Relaxed point defects in Ca2Sc3Ge4 (Pnma)

Each is one defect in a periodic cell, named by the atoms that it adds and removes. Nearby atoms may have rearranged, and its site needn't be the most stable one. Unless it was free, the lattice is the bulk crystal's, which may come from another functional.

One Ca vacancy (Ca15Ge32Sc24, net moment 0.1 μB), relaxed in r2SCAN:
71
Lattice="-7.1715 0 7.5952 0 0 15.1904 0 14.3368 30.3809" pbc="T T T"
Ge -1.073 0.606 4.093
Sc -2.3 1.758 6.294
Ge -4.712 0.608 7.318
Ca -3.564 1.309 10.039
Sc -1.097 3.577 11.319
Ge -1.117 0.623 11.697
Ge -3.72 3.582 12.395
Sc -5.889 1.748 12.69
Sc -2.246 1.735 13.982
Ge -0.155 3.609 14.163
Ge -4.707 0.611 14.91
Sc -4.67 3.573 15.263
Ge -1.962 3.613 16.083
Ca -7.107 1.339 16.548
Ca -3.44 1.34 17.6
Ca -3.488 5.82 17.623
Ge -5.578 3.579 18.037
Sc -1.046 3.505 18.842
Ge -1.107 6.539 19.278
Ge -3.718 3.582 19.951
Sc -5.861 1.762 20.252
Sc -5.872 5.405 20.263
Ca -0.081 8.518 21.426
Sc -2.311 5.379 21.499
Ge -0.153 3.582 21.809
Ge -4.699 6.541 22.494
Sc -4.767 3.496 22.914
Ge -2.479 7.784 23.072
Ge -2.034 3.576 23.715
Ca -7.087 5.85 24.147
Ca -3.508 5.829 25.222
Sc -1.293 8.948 25.307
Ge -5.525 3.573 25.722
Ge -6.061 7.792 26.294
Ge -1.108 6.558 26.863
Ge -1.565 10.766 27.537
Sc -5.892 5.401 27.881
Ca -3.665 8.53 27.937
Ca -0.076 8.522 29.022
Sc -2.289 5.418 29.093
Ca -0.061 13.059 29.098
Ge -5.172 10.743 29.442
Ge -4.695 6.557 30.092
Sc -2.499 10.764 30.306
Ge -2.473 7.798 30.669
Ge -7.035 10.743 31.374
Ca -7.101 5.821 31.727
Sc -4.871 8.948 31.664
Sc -1.285 8.951 32.899
Sc -1.266 12.621 32.874
Ge -3.436 10.759 33.193
Ge -6.058 7.789 33.884
Sc -6.082 10.765 34.256
Ge -1.583 10.758 35.108
Ca -3.663 8.514 35.53
Ca -3.658 12.998 35.529
Ca -0.073 12.988 36.621
Ge -5.167 10.758 37.034
Sc -2.494 10.756 37.907
Ge -2.473 13.722 38.261
Ge -7.034 10.766 38.961
Sc -4.879 8.95 39.257
Sc -4.87 12.578 39.253
Sc -1.294 12.562 40.491
Ge -3.448 10.756 40.785
Ge -6.048 13.72 41.497
Sc -6.083 10.783 41.84
Ca -3.668 12.985 43.126
Ge -2.546 13.677 45.847
Sc -4.89 12.549 46.857
Ge -6.07 13.716 49.088

One Sc vacancy (Ca16Ge32Sc23), relaxed in r2SCAN:
71
Lattice="-7.1715 0 7.5952 0 0 15.1904 0 14.3368 30.3809" pbc="T T T"
Ge -1.128 0.634 4.089
Ge -4.696 0.492 7.26
Ca -3.529 1.443 9.923
Sc -1.096 3.584 11.339
Ge -1.121 0.624 11.666
Ge -3.741 3.584 12.372
Sc -5.909 1.745 12.707
Sc -2.295 1.753 13.901
Ge -0.238 3.584 14.162
Ge -4.697 0.608 14.905
Sc -4.703 3.584 15.282
Ge -2.008 3.584 16.107
Ca -7.101 1.313 16.548
Ca -3.507 1.335 17.626
Ca -3.507 5.833 17.626
Ge -5.587 3.584 18.068
Sc -1.12 3.584 18.926
Ge -1.128 6.535 19.28
Ge -3.743 3.584 19.857
Sc -5.861 1.799 20.355
Sc -5.861 5.369 20.355
Ca -0.075 8.522 21.421
Sc -2.41 1.812 21.55
Sc -2.41 5.357 21.55
Ge -0.162 3.584 21.818
Ge -4.696 6.677 22.45
Ge -2.475 7.807 23.063
Ge -1.901 3.584 23.692
Ca -6.996 1.444 24.117
Ca -6.996 5.725 24.117
Ca -3.529 5.726 25.113
Sc -1.286 8.94 25.299
Ge -5.624 3.584 25.846
Ge -6.068 7.764 26.284
Ge -1.121 6.545 26.857
Ge -1.573 10.753 27.521
Sc -5.909 5.423 27.898
Ca -3.656 8.505 27.919
Ca -0.067 8.511 29.024
Ca -0.067 12.994 29.024
Sc -2.295 5.416 29.092
Ge -5.152 10.753 29.428
Ge -4.697 6.56 30.095
Sc -2.491 10.753 30.309
Ge -2.474 7.787 30.664
Ge -7.021 10.753 31.365
Ca -7.101 5.855 31.739
Sc -4.872 8.948 31.664
Sc -1.281 8.928 32.891
Sc -1.281 12.577 32.891
Ge -3.433 10.753 33.179
Ge -6.064 7.773 33.887
Sc -6.075 10.753 34.242
Ge -1.555 10.753 35.111
Ca -3.656 8.536 35.505
Ca -3.656 12.969 35.505
Ca -0.075 12.983 36.611
Ge -5.159 10.753 37.025
Sc -2.476 10.753 37.899
Ge -2.475 13.698 38.254
Ge -7.032 10.753 38.957
Sc -4.88 8.947 39.256
Sc -4.88 12.558 39.256
Sc -1.286 12.565 40.49
Ge -3.439 10.753 40.793
Ge -6.068 13.741 41.474
Sc -6.071 10.753 41.836
Ca -3.656 13 43.109
Ge -2.474 13.718 45.855
Sc -4.872 12.557 46.854
Ge -6.064 13.732 49.077

One Ge vacancy (Ca16Ge31Sc24, net moment 0.7 μB), relaxed in r2SCAN:
71
Lattice="-7.1715 0 7.5952 0 0 15.1904 0 14.3368 30.3809" pbc="T T T"
Ge -1.136 0.616 4.089
Sc -2.314 1.782 6.321
Ge -4.716 0.614 7.301
Ca -3.54 1.344 10.053
Sc -1.131 3.572 11.34
Ge -1.115 0.625 11.674
Ge -3.751 3.51 12.454
Sc -5.974 1.827 12.666
Sc -2.301 5.39 13.905
Sc -2.292 1.722 13.982
Ge -0.158 3.57 14.198
Sc -4.71 3.705 15.214
Ge -2.065 3.57 16.146
Ca -7.138 1.371 16.503
Ca -3.515 1.338 17.586
Ca -3.527 5.834 17.637
Ge -5.634 3.571 17.994
Sc -1.129 3.6 18.922
Ge -1.119 6.554 19.281
Ge -3.74 3.581 19.966
Sc -5.887 1.784 20.246
Sc -5.899 5.375 20.254
Ca -0.064 8.522 21.433
Sc -2.318 5.386 21.511
Ge -0.165 3.599 21.805
Ge -4.71 6.547 22.491
Sc -4.712 3.578 22.854
Ge -2.47 7.778 23.081
Ge -2.057 3.582 23.746
Ca -7.114 1.341 24.147
Ca -7.113 5.811 24.138
Sc -4.857 8.932 24.077
Ca -3.532 5.805 25.238
Sc -1.27 8.947 25.31
Ge -5.63 3.575 25.634
Ge -6.054 7.774 26.297
Ge -1.126 6.548 26.877
Ge -1.542 10.767 27.524
Sc -5.899 5.385 27.853
Ca -3.646 8.53 27.938
Ca -0.06 8.513 29.021
Ca -0.044 13.001 29.026
Ge -5.132 10.78 29.43
Ge -4.705 6.578 30.084
Sc -2.441 10.786 30.323
Ge -2.464 7.792 30.668
Ge -7.015 10.755 31.365
Ca -7.122 5.826 31.735
Sc -4.859 8.957 31.651
Sc -1.275 8.938 32.899
Sc -1.254 12.56 32.883
Ge -3.421 10.762 33.173
Ge -6.046 7.784 33.879
Sc -6.05 10.76 34.217
Ge -1.558 10.738 35.129
Ca -3.654 8.514 35.532
Ca -3.656 12.991 35.52
Ca -0.135 12.948 36.605
Ge -5.148 10.755 37.039
Sc -2.478 10.743 37.917
Ge -2.489 13.727 38.265
Ge -6.982 10.721 38.986
Sc -4.862 12.562 39.269
Sc -1.271 12.571 40.481
Ge -3.424 10.758 40.796
Ge -6.023 13.743 41.545
Sc -6.056 10.754 41.841
Ca -3.619 13.002 43.169
Ge -2.429 13.71 45.887
Sc -4.806 12.558 46.805
Ge -6.031 13.745 49.016
